Relaxed point defects in FeCo (Fd-3m)

Each is one defect in a periodic cell, named by the atoms that it adds and removes. Nearby atoms may have rearranged, and its site needn't be the most stable one. Unless it was free, the lattice is the bulk crystal's, which may come from another functional.

Cu in place of one Fe atom (Co32CuFe31, net moment 146.3 μB), relaxed in r2SCAN:
64
Lattice="-5.663 -5.663 5.663 -5.663 5.663 5.663 -5.663 5.663 -5.663" pbc="T T T"
Co -6.385 4.939 -3.52
Co -7.783 3.542 -2.122
Fe -4.946 3.539 -2.12
Fe -7.785 6.378 -2.12
Fe -9.199 2.125 -0.706
Co -6.365 2.126 -0.706
Fe -3.536 2.126 -0.707
Co -9.199 4.959 -0.706
Fe -6.367 4.957 -0.706
Fe -9.198 7.789 -0.706
Cu -10.614 0.71 0.709
Co -7.802 0.71 0.709
Fe -4.951 0.71 0.709
Co -2.1 0.71 0.709
Co -10.614 3.522 0.709
Fe -7.78 3.544 0.704
Co -4.951 3.542 0.709
Fe -10.614 6.373 0.709
Co -7.783 6.373 0.709
Co -10.614 9.225 0.709
Fe -9.199 -0.705 2.124
Co -6.365 -0.706 2.125
Fe -3.536 -0.706 2.125
Fe -12.029 2.125 2.124
Co -9.18 2.144 2.144
Fe -6.367 2.126 2.125
Co -3.537 2.126 2.125
Co -12.03 4.959 2.125
Fe -9.199 4.958 2.125
Co -6.367 4.957 2.123
Fe -12.03 7.789 2.125
Co -9.199 7.787 2.125
Co -7.783 -2.121 3.541
Fe -4.946 -2.119 3.538
Co -10.614 0.71 3.521
Fe -7.78 0.705 3.543
Co -4.951 0.71 3.541
Co -13.446 3.542 3.541
Fe -10.619 3.544 3.543
Co -7.783 3.541 3.541
Fe -4.957 3.539 3.538
Fe -13.443 6.378 3.538
Co -10.614 6.373 3.541
Fe -7.785 6.368 3.538
Co -6.385 -3.519 4.938
Co -14.843 4.939 4.938
Co -9.199 -0.705 4.958
Fe -6.367 -0.705 4.956
Co -12.03 2.126 4.958
Fe -9.199 2.126 4.957
Co -6.367 2.124 4.957
Fe -12.03 4.957 4.957
Co -9.2 4.957 4.957
Fe -6.366 4.958 4.957
Fe -7.785 -2.119 6.378
Fe -10.614 0.71 6.372
Co -7.783 0.71 6.372
Fe -13.443 3.539 6.377
Co -10.614 3.541 6.372
Fe -7.785 3.539 6.367
Fe -9.198 -0.706 7.788
Fe -12.03 2.126 7.788
Co -9.199 2.126 7.786
Co -10.614 0.71 9.224

Cu in place of one Co atom (Co31CuFe32, net moment 147.2 μB), relaxed in r2SCAN:
64
Lattice="-5.663 -5.663 5.663 -5.663 5.663 5.663 -5.663 5.663 -5.663" pbc="T T T"
Co -6.37 4.954 -3.541
Co -7.782 3.542 -2.125
Fe -4.948 3.542 -2.125
Fe -7.782 6.376 -2.125
Fe -9.198 2.126 -0.683
Co -6.364 2.129 -0.709
Fe -3.535 2.126 -0.706
Co -9.195 4.96 -0.709
Fe -6.363 4.961 -0.71
Fe -9.199 7.789 -0.706
Fe -10.634 0.69 0.689
Co -7.765 0.692 0.691
Fe -4.952 0.713 0.712
Co -2.123 0.71 0.709
Co -4.948 3.542 0.709
Co -10.632 3.559 0.691
Fe -7.763 3.561 0.689
Fe -10.611 6.372 0.712
Co -7.782 6.376 0.709
Co -10.615 9.202 0.709
Fe -9.198 -0.682 2.125
Co -6.364 -0.709 2.128
Fe -3.535 -0.706 2.125
Fe -12.007 2.126 2.125
Cu -9.198 2.125 2.126
Fe -6.39 2.126 2.125
Co -3.536 2.126 2.125
Fe -9.198 4.934 2.125
Co -12.033 4.96 2.128
Co -6.364 4.96 2.122
Fe -12.03 7.789 2.125
Co -9.199 7.789 2.125
Co -7.782 -2.124 3.541
Fe -4.948 -2.124 3.541
Co -4.948 0.71 3.541
Co -13.449 3.542 3.541
Fe -4.952 3.539 3.538
Fe -13.449 6.376 3.542
Co -10.615 6.376 3.541
Fe -7.786 6.372 3.538
Co -10.632 0.692 3.559
Fe -7.762 0.69 3.561
Fe -10.634 3.562 3.561
Co -7.765 3.56 3.559
Fe -9.198 2.126 4.933
Co -6.37 -3.54 4.953
Co -9.195 -0.709 4.959
Fe -6.363 -0.709 4.96
Co -12.033 2.129 4.96
Co -6.364 2.123 4.959
Co -14.865 4.954 4.953
Fe -12.034 4.961 4.96
Co -9.201 4.96 4.959
Fe -6.37 4.954 4.953
Fe -7.782 -2.124 6.375
Fe -10.611 0.713 6.372
Co -7.782 0.71 6.375
Fe -13.449 3.542 6.375
Co -10.615 3.542 6.375
Fe -7.786 3.539 6.371
Fe -9.199 -0.706 7.788
Fe -12.03 2.126 7.788
Co -9.199 2.126 7.788
Co -10.615 0.71 9.201

Sb in place of one Fe atom (Co32Fe31Sb, net moment 145.3 μB), relaxed in r2SCAN:
64
Lattice="-5.663 -5.663 5.663 -5.663 5.663 5.663 -5.663 5.663 -5.663" pbc="T T T"
Co -6.425 4.901 -3.485
Co -7.789 3.537 -2.122
Fe -4.951 3.528 -2.113
Fe -7.798 6.375 -2.113
Fe -9.149 2.177 -0.762
Co -6.361 2.123 -0.707
Fe -3.541 2.123 -0.707
Co -9.203 4.965 -0.707
Fe -6.37 4.956 -0.706
Fe -9.203 7.785 -0.707
Sb -10.618 0.708 0.708
Co -7.758 0.708 0.708
Fe -4.955 0.708 0.708
Co -2.152 0.708 0.708
Co -4.955 3.539 0.708
Co -10.618 3.568 0.708
Fe -7.776 3.55 0.704
Fe -10.618 6.371 0.708
Co -7.787 6.371 0.708
Co -10.618 9.174 0.708
Co -6.361 -0.707 2.123
Fe -3.541 -0.707 2.123
Fe -6.369 2.123 2.123
Co -3.549 2.123 2.123
Co -12.033 4.965 2.123
Fe -9.203 4.957 2.123
Co -6.37 4.956 2.114
Fe -12.033 7.785 2.123
Co -9.203 7.777 2.123
Fe -9.149 -0.762 2.177
Fe -12.088 2.177 2.177
Co -9.148 2.178 2.178
Co -7.789 -2.122 3.537
Fe -4.951 -2.113 3.528
Co -4.955 0.708 3.539
Co -13.448 3.537 3.537
Co -7.785 3.541 3.541
Fe -4.959 3.528 3.528
Fe -13.439 6.375 3.528
Co -10.618 6.371 3.539
Fe -7.798 6.367 3.528
Co -10.618 0.708 3.568
Fe -7.776 0.704 3.55
Fe -10.622 3.55 3.55
Co -6.425 -3.485 4.901
Co -14.811 4.901 4.901
Fe -6.425 4.901 4.901
Co -9.203 -0.707 4.965
Fe -6.37 -0.706 4.956
Co -12.033 2.123 4.965
Fe -9.203 2.123 4.957
Co -6.37 2.114 4.956
Fe -12.032 4.956 4.956
Co -9.212 4.956 4.956
Fe -7.798 -2.113 6.375
Fe -10.618 0.708 6.371
Co -7.787 0.708 6.371
Fe -13.439 3.528 6.375
Co -10.618 3.539 6.371
Fe -7.798 3.528 6.367
Fe -9.203 -0.707 7.785
Fe -12.033 2.123 7.785
Co -9.203 2.123 7.777
Co -10.618 0.708 9.174

Sb in place of one Co atom (Co31Fe32Sb, net moment 145.7 μB), relaxed in r2SCAN:
64
Lattice="-5.663 -5.663 5.663 -5.663 5.663 5.663 -5.663 5.663 -5.663" pbc="T T T"
Co -6.383 4.943 -3.543
Co -7.786 3.54 -2.133
Fe -4.954 3.538 -2.125
Fe -7.788 6.372 -2.125
Fe -9.202 2.124 -0.725
Co -6.359 2.127 -0.72
Fe -3.539 2.124 -0.708
Co -9.199 4.967 -0.72
Fe -6.372 4.954 -0.707
Fe -9.202 7.787 -0.708
Fe -10.679 0.647 0.647
Fe -7.726 3.6 0.647
Co -7.739 0.661 0.661
Fe -4.953 0.709 0.709
Co -2.133 0.708 0.708
Co -4.946 3.54 0.708
Co -10.665 3.587 0.661
Fe -10.617 6.373 0.709
Co -7.786 6.38 0.708
Co -10.618 9.193 0.708
Fe -9.202 -0.725 2.124
Co -6.359 -0.72 2.127
Fe -3.539 -0.708 2.124
Fe -12.051 2.124 2.124
Sb -9.202 2.124 2.124
Fe -6.354 2.124 2.124
Co -3.539 2.124 2.124
Co -12.046 4.967 2.127
Fe -9.202 4.972 2.124
Co -6.359 4.967 2.12
Fe -12.034 7.787 2.124
Co -9.202 7.787 2.124
Co -7.786 -2.133 3.54
Fe -4.954 -2.125 3.538
Co -4.946 0.708 3.54
Co -13.459 3.54 3.54
Fe -4.953 3.538 3.538
Fe -13.451 6.372 3.538
Co -10.618 6.38 3.54
Fe -7.788 6.373 3.538
Fe -7.726 0.647 3.6
Co -10.665 0.661 3.587
Fe -10.679 3.6 3.6
Co -7.739 3.587 3.587
Co -6.383 -3.543 4.943
Co -14.869 4.943 4.943
Co -9.199 -0.72 4.967
Fe -6.372 -0.707 4.954
Co -12.046 2.127 4.967
Fe -9.202 2.124 4.972
Co -6.359 2.12 4.967
Fe -12.033 4.954 4.954
Co -9.206 4.967 4.967
Fe -6.37 4.956 4.956
Fe -7.788 -2.125 6.372
Fe -10.617 0.709 6.373
Co -7.786 0.708 6.38
Fe -13.451 3.538 6.372
Co -10.618 3.54 6.38
Fe -7.788 3.538 6.373
Fe -9.202 -0.708 7.787
Fe -12.034 2.124 7.787
Co -9.202 2.124 7.787
Co -10.618 0.708 9.193

Au in place of one Fe atom (AuCo32Fe31, net moment 146.3 μB), relaxed in r2SCAN:
64
Lattice="-5.663 -5.663 5.663 -5.663 5.663 5.663 -5.663 5.663 -5.663" pbc="T T T"
Co -6.425 4.899 -3.479
Co -7.784 3.54 -2.121
Fe -4.946 3.531 -2.112
Fe -7.793 6.378 -2.112
Co -6.361 2.124 -0.704
Fe -3.54 2.123 -0.704
Fe -9.157 2.167 -0.748
Co -9.201 4.963 -0.704
Fe -6.364 4.96 -0.702
Fe -9.201 7.785 -0.704
Au -10.614 0.71 0.709
Co -7.794 0.71 0.709
Fe -4.951 0.71 0.709
Co -2.109 0.71 0.709
Co -10.614 3.53 0.709
Co -4.951 3.541 0.709
Fe -7.772 3.552 0.704
Fe -10.614 6.373 0.709
Co -7.783 6.373 0.709
Co -10.614 9.216 0.709
Co -6.361 -0.704 2.123
Fe -3.54 -0.703 2.123
Fe -6.363 2.123 2.123
Co -3.541 2.123 2.123
Co -12.028 4.963 2.123
Fe -9.201 4.962 2.123
Co -6.365 4.96 2.119
Fe -12.027 7.785 2.123
Co -9.201 7.783 2.123
Fe -9.157 -0.747 2.166
Fe -12.071 2.167 2.166
Co -9.14 2.184 2.184
Co -7.784 -2.12 3.539
Fe -4.946 -2.111 3.53
Co -10.614 0.71 3.53
Co -4.951 0.71 3.541
Co -13.444 3.54 3.539
Co -7.781 3.543 3.543
Fe -4.956 3.531 3.531
Fe -13.436 6.378 3.53
Co -10.614 6.373 3.541
Fe -7.793 6.368 3.531
Fe -7.772 0.705 3.551
Fe -10.619 3.552 3.551
Co -6.425 -3.479 4.898
Co -14.803 4.899 4.898
Fe -6.408 4.916 4.915
Co -9.201 -0.703 4.962
Fe -6.365 -0.702 4.959
Co -12.028 2.124 4.962
Fe -9.201 2.123 4.961
Co -6.365 2.12 4.959
Fe -12.026 4.96 4.959
Co -9.204 4.96 4.959
Fe -7.793 -2.111 6.377
Fe -10.614 0.71 6.372
Co -7.783 0.71 6.372
Fe -13.436 3.531 6.377
Co -10.614 3.541 6.372
Fe -7.793 3.531 6.368
Fe -9.201 -0.703 7.784
Fe -12.027 2.123 7.784
Co -9.201 2.123 7.782
Co -10.614 0.71 9.215

Au in place of one Co atom (AuCo31Fe32, net moment 147.2 μB), relaxed in r2SCAN:
64
Lattice="-5.663 -5.663 5.663 -5.663 5.663 5.663 -5.663 5.663 -5.663" pbc="T T T"
Co -6.38 4.946 -3.543
Co -7.788 3.538 -2.13
Fe -4.951 3.536 -2.128
Fe -7.79 6.375 -2.128
Fe -9.202 2.124 -0.7
Co -6.361 2.128 -0.717
Fe -3.539 2.124 -0.708
Co -9.198 4.965 -0.717
Fe -6.368 4.958 -0.711
Fe -9.202 7.787 -0.708
Fe -10.671 0.655 0.655
Co -7.73 0.651 0.651
Fe -4.951 0.712 0.712
Co -2.13 0.709 0.709
Co -4.949 3.538 0.709
Co -10.674 3.596 0.651
Fe -7.734 3.592 0.655
Fe -10.614 6.375 0.712
Co -7.788 6.377 0.709
Co -10.617 9.196 0.709
Fe -9.202 -0.7 2.124
Co -6.361 -0.717 2.128
Fe -3.539 -0.708 2.124
Fe -12.026 2.124 2.124
Au -9.202 2.124 2.124
Fe -6.378 2.124 2.124
Co -3.539 2.124 2.124
Fe -9.202 4.948 2.124
Co -12.043 4.965 2.128
Co -6.361 4.965 2.12
Fe -12.034 7.787 2.124
Co -9.202 7.787 2.124
Co -7.788 -2.13 3.538
Fe -4.951 -2.128 3.536
Co -4.949 0.709 3.538
Co -13.456 3.538 3.538
Fe -4.951 3.535 3.535
Fe -13.454 6.375 3.536
Co -10.617 6.377 3.538
Fe -7.791 6.375 3.535
Co -10.674 0.651 3.596
Fe -7.734 0.655 3.592
Fe -10.671 3.592 3.592
Co -7.73 3.596 3.596
Co -6.38 -3.543 4.946
Fe -9.202 2.124 4.948
Co -14.869 4.946 4.946
Co -9.198 -0.717 4.965
Fe -6.368 -0.711 4.958
Co -12.043 2.128 4.965
Co -6.361 2.12 4.965
Fe -12.037 4.958 4.958
Co -9.206 4.965 4.965
Fe -6.374 4.952 4.952
Fe -7.79 -2.128 6.375
Fe -10.614 0.712 6.375
Co -7.788 0.709 6.377
Fe -13.454 3.536 6.375
Co -10.617 3.538 6.377
Fe -7.791 3.535 6.375
Fe -9.202 -0.708 7.787
Fe -12.034 2.124 7.787
Co -9.202 2.124 7.787
Co -10.617 0.709 9.196

Ge in place of one Fe atom (Co32Fe31Ge, net moment 145.5 μB), relaxed in r2SCAN:
64
Lattice="-5.663 -5.663 5.663 -5.663 5.663 5.663 -5.663 5.663 -5.663" pbc="T T T"
Co -6.386 4.938 -3.519
Co -7.785 3.54 -2.12
Fe -4.946 3.537 -2.118
Fe -7.787 6.378 -2.118
Fe -9.179 2.145 -0.726
Co -6.361 2.126 -0.707
Fe -3.534 2.126 -0.707
Co -9.198 4.963 -0.707
Fe -6.367 4.957 -0.708
Fe -9.198 7.791 -0.707
Ge -10.614 0.71 0.709
Co -7.777 0.71 0.709
Fe -4.951 0.71 0.709
Co -2.125 0.71 0.709
Co -10.614 3.547 0.709
Fe -7.778 3.546 0.705
Co -4.951 3.542 0.709
Fe -10.614 6.373 0.709
Co -7.783 6.373 0.709
Co -10.614 9.2 0.709
Fe -9.179 -0.725 2.144
Co -6.361 -0.706 2.125
Fe -3.534 -0.706 2.125
Fe -12.049 2.145 2.144
Co -9.179 2.145 2.144
Fe -6.369 2.126 2.125
Co -3.542 2.126 2.125
Co -12.03 4.963 2.125
Fe -9.198 4.956 2.125
Co -6.367 4.957 2.119
Fe -12.03 7.791 2.125
Co -9.198 7.783 2.125
Co -7.785 -2.119 3.539
Fe -4.946 -2.117 3.536
Co -10.614 0.71 3.546
Fe -7.778 0.706 3.545
Co -4.951 0.71 3.541
Co -13.444 3.54 3.539
Fe -10.619 3.546 3.545
Co -7.781 3.544 3.543
Fe -4.956 3.537 3.536
Fe -13.441 6.378 3.536
Co -10.614 6.373 3.541
Fe -7.787 6.368 3.536
Co -6.386 -3.518 4.937
Co -14.842 4.938 4.937
Fe -6.386 4.938 4.937
Co -9.198 -0.706 4.963
Fe -6.367 -0.707 4.956
Co -12.03 2.126 4.963
Fe -9.198 2.126 4.955
Co -6.367 2.12 4.956
Fe -12.032 4.957 4.956
Co -9.204 4.957 4.956
Fe -7.787 -2.117 6.377
Fe -10.614 0.71 6.372
Co -7.783 0.71 6.372
Fe -13.441 3.537 6.377
Co -10.614 3.542 6.372
Fe -7.787 3.537 6.368
Fe -9.198 -0.706 7.79
Fe -12.03 2.126 7.79
Co -9.198 2.126 7.782
Co -10.614 0.71 9.199

Ge in place of one Co atom (Co31Fe32Ge, net moment 146 μB), relaxed in r2SCAN:
64
Lattice="-5.663 -5.663 5.663 -5.663 5.663 5.663 -5.663 5.663 -5.663" pbc="T T T"
Co -6.376 4.95 -3.544
Co -7.786 3.54 -2.129
Fe -4.954 3.542 -2.125
Fe -7.784 6.372 -2.125
Fe -9.202 2.124 -0.701
Co -6.366 2.128 -0.713
Fe -3.539 2.124 -0.708
Co -9.198 4.96 -0.713
Fe -6.372 4.954 -0.707
Fe -9.202 7.787 -0.708
Fe -10.651 0.675 0.675
Co -7.771 0.693 0.693
Fe -4.957 0.709 0.709
Co -2.129 0.707 0.707
Co -4.949 3.54 0.707
Co -10.633 3.555 0.693
Fe -7.754 3.572 0.675
Fe -10.617 6.368 0.709
Co -7.786 6.377 0.707
Co -10.619 9.196 0.707
Fe -9.202 -0.701 2.124
Co -6.366 -0.713 2.128
Fe -3.539 -0.708 2.124
Fe -12.027 2.124 2.124
Ge -9.202 2.124 2.124
Fe -6.378 2.124 2.124
Co -3.539 2.124 2.124
Fe -9.202 4.948 2.124
Co -12.039 4.96 2.128
Co -6.366 4.96 2.119
Fe -12.034 7.787 2.124
Co -9.202 7.787 2.124
Co -7.786 -2.129 3.54
Fe -4.954 -2.125 3.542
Co -4.949 0.707 3.54
Co -13.455 3.54 3.54
Fe -4.957 3.538 3.538
Fe -13.451 6.372 3.542
Co -10.619 6.377 3.54
Fe -7.788 6.368 3.538
Co -10.633 0.693 3.555
Fe -7.754 0.675 3.572
Fe -10.651 3.572 3.572
Co -7.771 3.555 3.555
Fe -9.202 2.124 4.948
Co -6.376 -3.544 4.95
Co -9.198 -0.713 4.96
Fe -6.372 -0.707 4.954
Co -12.039 2.128 4.96
Co -6.366 2.119 4.96
Co -14.869 4.95 4.95
Fe -12.033 4.954 4.954
Co -9.207 4.96 4.96
Fe -6.37 4.956 4.956
Fe -7.784 -2.125 6.372
Fe -10.617 0.709 6.368
Co -7.786 0.707 6.377
Fe -13.451 3.542 6.372
Co -10.619 3.54 6.377
Fe -7.788 3.538 6.368
Fe -9.202 -0.708 7.787
Fe -12.034 2.124 7.787
Co -9.202 2.124 7.787
Co -10.619 0.707 9.196

Ga in place of one Fe atom (Co32Fe31Ga, net moment 145.1 μB), relaxed in r2SCAN:
64
Lattice="-5.663 -5.663 5.663 -5.663 5.663 5.663 -5.663 5.663 -5.663" pbc="T T T"
Co -6.39 4.934 -3.515
Co -7.784 3.54 -2.121
Fe -4.946 3.536 -2.117
Fe -7.788 6.378 -2.117
Fe -9.178 2.146 -0.727
Co -6.361 2.125 -0.706
Fe -3.534 2.126 -0.706
Co -9.199 4.963 -0.706
Fe -6.367 4.957 -0.708
Fe -9.199 7.79 -0.706
Ga -10.614 0.71 0.709
Co -7.789 0.71 0.709
Fe -4.951 0.71 0.709
Co -2.114 0.71 0.709
Co -10.614 3.536 0.709
Fe -7.778 3.547 0.705
Co -4.951 3.542 0.709
Fe -10.614 6.373 0.709
Co -7.783 6.373 0.709
Co -10.614 9.21 0.709
Fe -9.178 -0.726 2.146
Co -6.361 -0.705 2.124
Fe -3.534 -0.706 2.125
Fe -12.051 2.146 2.146
Co -9.176 2.149 2.148
Fe -6.368 2.126 2.125
Co -3.541 2.125 2.124
Co -12.029 4.963 2.124
Fe -9.199 4.956 2.125
Co -6.366 4.958 2.12
Fe -12.03 7.79 2.125
Co -9.199 7.783 2.124
Co -7.784 -2.12 3.539
Fe -4.946 -2.116 3.536
Co -10.614 0.71 3.535
Fe -7.778 0.705 3.546
Co -4.951 0.71 3.541
Co -13.444 3.54 3.539
Fe -10.619 3.547 3.546
Co -7.781 3.543 3.542
Fe -4.956 3.536 3.536
Fe -13.441 6.378 3.536
Co -10.614 6.373 3.541
Fe -7.788 6.368 3.536
Co -6.39 -3.514 4.934
Co -14.838 4.934 4.933
Fe -6.388 4.937 4.936
Co -9.199 -0.705 4.962
Fe -6.367 -0.707 4.957
Co -12.029 2.125 4.962
Fe -9.199 2.126 4.955
Co -6.366 2.12 4.957
Fe -12.031 4.957 4.957
Co -9.204 4.958 4.957
Fe -7.788 -2.116 6.377
Fe -10.614 0.71 6.372
Co -7.783 0.71 6.372
Fe -13.441 3.536 6.377
Co -10.614 3.542 6.372
Fe -7.788 3.536 6.367
Fe -9.199 -0.706 7.789
Fe -12.03 2.126 7.789
Co -9.199 2.125 7.782
Co -10.614 0.71 9.21

Ga in place of one Co atom (Co31Fe32Ga, net moment 145.7 μB), relaxed in r2SCAN:
64
Lattice="-5.663 -5.663 5.663 -5.663 5.663 5.663 -5.663 5.663 -5.663" pbc="T T T"
Co -6.376 4.95 -3.544
Co -7.786 3.54 -2.129
Fe -4.953 3.542 -2.126
Fe -7.784 6.373 -2.126
Fe -9.202 2.124 -0.692
Co -6.366 2.128 -0.713
Fe -3.539 2.124 -0.708
Co -9.198 4.96 -0.713
Fe -6.37 4.956 -0.709
Fe -9.202 7.787 -0.708
Fe -10.655 0.671 0.671
Co -7.767 0.689 0.689
Fe -4.958 0.71 0.71
Co -2.129 0.707 0.707
Co -4.95 3.54 0.707
Co -10.637 3.559 0.689
Fe -7.75 3.576 0.671
Fe -10.616 6.368 0.71
Co -7.786 6.376 0.707
Co -10.619 9.197 0.707
Fe -9.202 -0.692 2.124
Co -6.366 -0.713 2.128
Fe -3.539 -0.708 2.124
Fe -12.018 2.124 2.124
Ga -9.202 2.124 2.124
Fe -6.386 2.124 2.124
Co -3.539 2.124 2.124
Fe -9.202 4.94 2.124
Co -12.038 4.96 2.128
Co -6.366 4.96 2.119
Fe -12.034 7.787 2.124
Co -9.202 7.787 2.124
Co -7.786 -2.129 3.54
Fe -4.953 -2.126 3.542
Co -4.95 0.707 3.54
Co -13.455 3.54 3.54
Fe -4.958 3.537 3.537
Fe -13.452 6.373 3.542
Co -10.619 6.376 3.54
Fe -7.789 6.368 3.537
Co -10.637 0.689 3.559
Fe -7.75 0.671 3.576
Fe -10.655 3.576 3.576
Co -7.767 3.559 3.559
Fe -9.202 2.124 4.94
Co -6.376 -3.544 4.95
Co -9.198 -0.713 4.96
Fe -6.37 -0.709 4.956
Co -12.038 2.128 4.96
Co -6.366 2.119 4.96
Co -14.87 4.95 4.95
Fe -12.035 4.956 4.956
Co -9.207 4.96 4.96
Fe -6.372 4.954 4.954
Fe -7.784 -2.126 6.373
Fe -10.616 0.71 6.368
Co -7.786 0.707 6.376
Fe -13.452 3.542 6.373
Co -10.619 3.54 6.376
Fe -7.789 3.537 6.368
Fe -9.202 -0.708 7.787
Fe -12.034 2.124 7.787
Co -9.202 2.124 7.787
Co -10.619 0.707 9.197

W in place of one Fe atom (Co32Fe31W, net moment 145.5 μB), relaxed in r2SCAN:
64
Lattice="-5.663 -5.663 5.663 -5.663 5.663 5.663 -5.663 5.663 -5.663" pbc="T T T"
Co -6.398 4.926 -3.507
Co -7.785 3.54 -2.12
Fe -4.949 3.536 -2.117
Fe -7.789 6.375 -2.117
Fe -9.178 2.146 -0.727
Co -6.365 2.124 -0.705
Fe -3.537 2.124 -0.705
Co -9.2 4.959 -0.705
Fe -6.366 4.959 -0.706
Fe -9.2 7.787 -0.705
W -10.614 0.71 0.709
Co -7.771 0.71 0.709
Fe -4.951 0.71 0.709
Co -2.131 0.71 0.709
Fe -7.777 3.548 0.708
Co -4.951 3.542 0.709
Co -10.614 3.553 0.709
Fe -10.614 6.373 0.709
Co -7.783 6.373 0.709
Co -10.614 9.193 0.709
Fe -9.178 -0.726 2.146
Co -6.365 -0.704 2.123
Fe -3.537 -0.704 2.123
Fe -12.051 2.146 2.145
Fe -6.366 2.125 2.124
Co -3.538 2.124 2.124
Co -12.029 4.959 2.123
Fe -9.2 4.958 2.124
Co -6.366 4.959 2.123
Fe -12.028 7.788 2.123
Co -9.2 7.787 2.124
Co -9.168 2.157 2.156
Co -7.785 -2.119 3.539
Fe -4.949 -2.116 3.535
Fe -7.777 0.708 3.547
Co -4.951 0.71 3.541
Co -13.443 3.539 3.538
Fe -10.616 3.548 3.547
Co -7.78 3.544 3.544
Fe -4.953 3.536 3.535
Fe -13.44 6.375 3.535
Co -10.614 6.373 3.541
Fe -7.789 6.372 3.535
Co -10.614 0.71 3.552
Co -6.398 -3.506 4.926
Co -14.83 4.926 4.926
Fe -6.388 4.937 4.936
Co -9.2 -0.704 4.958
Fe -6.366 -0.705 4.958
Co -12.029 2.124 4.958
Fe -9.2 2.124 4.958
Co -6.365 2.124 4.958
Fe -12.029 4.958 4.958
Co -9.201 4.959 4.958
Fe -7.789 -2.116 6.374
Fe -10.614 0.71 6.372
Co -7.783 0.71 6.372
Fe -13.44 3.536 6.374
Co -10.614 3.542 6.372
Fe -7.789 3.536 6.371
Fe -9.2 -0.704 7.787
Fe -12.028 2.124 7.787
Co -9.2 2.124 7.786
Co -10.614 0.71 9.193

W in place of one Co atom (Co31Fe32W, net moment 146.3 μB), relaxed in r2SCAN:
64
Lattice="-5.663 -5.663 5.663 -5.663 5.663 5.663 -5.663 5.663 -5.663" pbc="T T T"
Co -6.38 4.946 -3.539
Co -7.789 3.537 -2.126
Fe -4.955 3.54 -2.123
Fe -7.786 6.371 -2.123
Fe -9.202 2.124 -0.716
Co -6.362 2.124 -0.717
Fe -3.539 2.124 -0.708
Co -9.202 4.964 -0.717
Fe -6.376 4.95 -0.703
Fe -9.202 7.787 -0.708
Fe -10.648 0.678 0.678
Co -7.762 0.684 0.684
Fe -4.956 0.708 0.708
Co -2.126 0.71 0.71
Co -4.952 3.537 0.71
Co -10.642 3.564 0.684
Fe -7.757 3.569 0.678
Fe -10.618 6.37 0.708
Co -7.789 6.374 0.71
Co -10.616 9.199 0.71
Fe -9.202 -0.716 2.124
Co -6.362 -0.717 2.124
Fe -3.539 -0.708 2.124
Fe -12.042 2.124 2.124
W -9.202 2.124 2.124
Fe -6.363 2.124 2.124
Co -3.539 2.124 2.124
Co -12.043 4.964 2.124
Fe -9.202 4.963 2.124
Co -6.362 4.964 2.124
Fe -12.034 7.787 2.124
Co -9.202 7.787 2.124
Co -7.789 -2.126 3.537
Fe -4.955 -2.123 3.54
Co -4.952 0.71 3.537
Co -13.452 3.537 3.537
Fe -4.956 3.54 3.54
Fe -13.449 6.371 3.54
Co -10.616 6.374 3.537
Fe -7.786 6.37 3.54
Co -10.642 0.684 3.564
Fe -7.757 0.678 3.569
Fe -10.648 3.569 3.569
Co -7.762 3.564 3.564
Co -6.38 -3.539 4.946
Co -14.865 4.946 4.946
Co -9.202 -0.717 4.964
Fe -6.376 -0.703 4.95
Co -12.043 2.124 4.964
Fe -9.202 2.124 4.963
Co -6.362 2.124 4.964
Fe -12.029 4.95 4.95
Co -9.202 4.964 4.964
Fe -6.366 4.96 4.96
Fe -7.786 -2.123 6.371
Fe -10.618 0.708 6.37
Co -7.789 0.71 6.374
Fe -13.449 3.54 6.371
Co -10.616 3.537 6.374
Fe -7.786 3.54 6.37
Fe -9.202 -0.708 7.787
Fe -12.034 2.124 7.787
Co -9.202 2.124 7.787
Co -10.616 0.71 9.199

Pt in place of one Fe atom (Co32Fe31Pt, net moment 147.2 μB), relaxed in r2SCAN:
64
Lattice="-5.663 -5.663 5.663 -5.663 5.663 5.663 -5.663 5.663 -5.663" pbc="T T T"
Co -6.419 4.906 -3.486
Co -7.786 3.539 -2.12
Fe -4.947 3.533 -2.113
Fe -7.792 6.377 -2.114
Co -6.364 2.123 -0.704
Fe -3.539 2.122 -0.703
Fe -9.167 2.157 -0.738
Co -9.201 4.96 -0.704
Fe -6.363 4.961 -0.703
Fe -9.202 7.785 -0.703
Pt -10.613 0.711 0.71
Co -7.806 0.71 0.709
Fe -4.952 0.71 0.709
Co -2.096 0.71 0.709
Co -10.614 3.518 0.709
Co -4.951 3.542 0.709
Fe -7.774 3.55 0.706
Fe -10.614 6.373 0.709
Co -7.783 6.373 0.709
Co -10.614 9.228 0.709
Co -6.364 -0.703 2.122
Fe -3.539 -0.702 2.121
Fe -6.363 2.122 2.121
Co -3.539 2.123 2.122
Co -12.027 4.96 2.122
Fe -9.202 4.961 2.121
Co -6.364 4.96 2.122
Fe -12.026 7.785 2.121
Co -9.201 7.786 2.122
Fe -9.167 -0.737 2.156
Fe -12.061 2.157 2.156
Co -9.146 2.178 2.177
Co -7.786 -2.119 3.538
Fe -4.947 -2.113 3.532
Co -10.614 0.71 3.517
Fe -7.774 0.706 3.55
Co -4.951 0.71 3.541
Co -13.443 3.538 3.538
Co -7.78 3.545 3.544
Fe -4.955 3.533 3.532
Fe -10.618 3.55 3.55
Fe -13.437 6.377 3.532
Co -10.614 6.373 3.541
Fe -7.791 6.369 3.532
Co -6.419 -3.485 4.905
Co -14.809 4.905 4.904
Fe -6.397 4.927 4.926
Co -9.201 -0.703 4.959
Fe -6.363 -0.702 4.96
Co -12.027 2.123 4.959
Fe -9.202 2.122 4.96
Co -6.364 2.123 4.959
Fe -12.027 4.961 4.96
Co -9.202 4.96 4.959
Fe -7.792 -2.113 6.376
Fe -10.614 0.71 6.372
Co -7.783 0.71 6.372
Fe -13.437 3.533 6.376
Co -10.614 3.541 6.372
Fe -7.791 3.533 6.369
Fe -9.202 -0.702 7.784
Fe -12.026 2.122 7.784
Co -9.201 2.123 7.785
Co -10.614 0.71 9.227
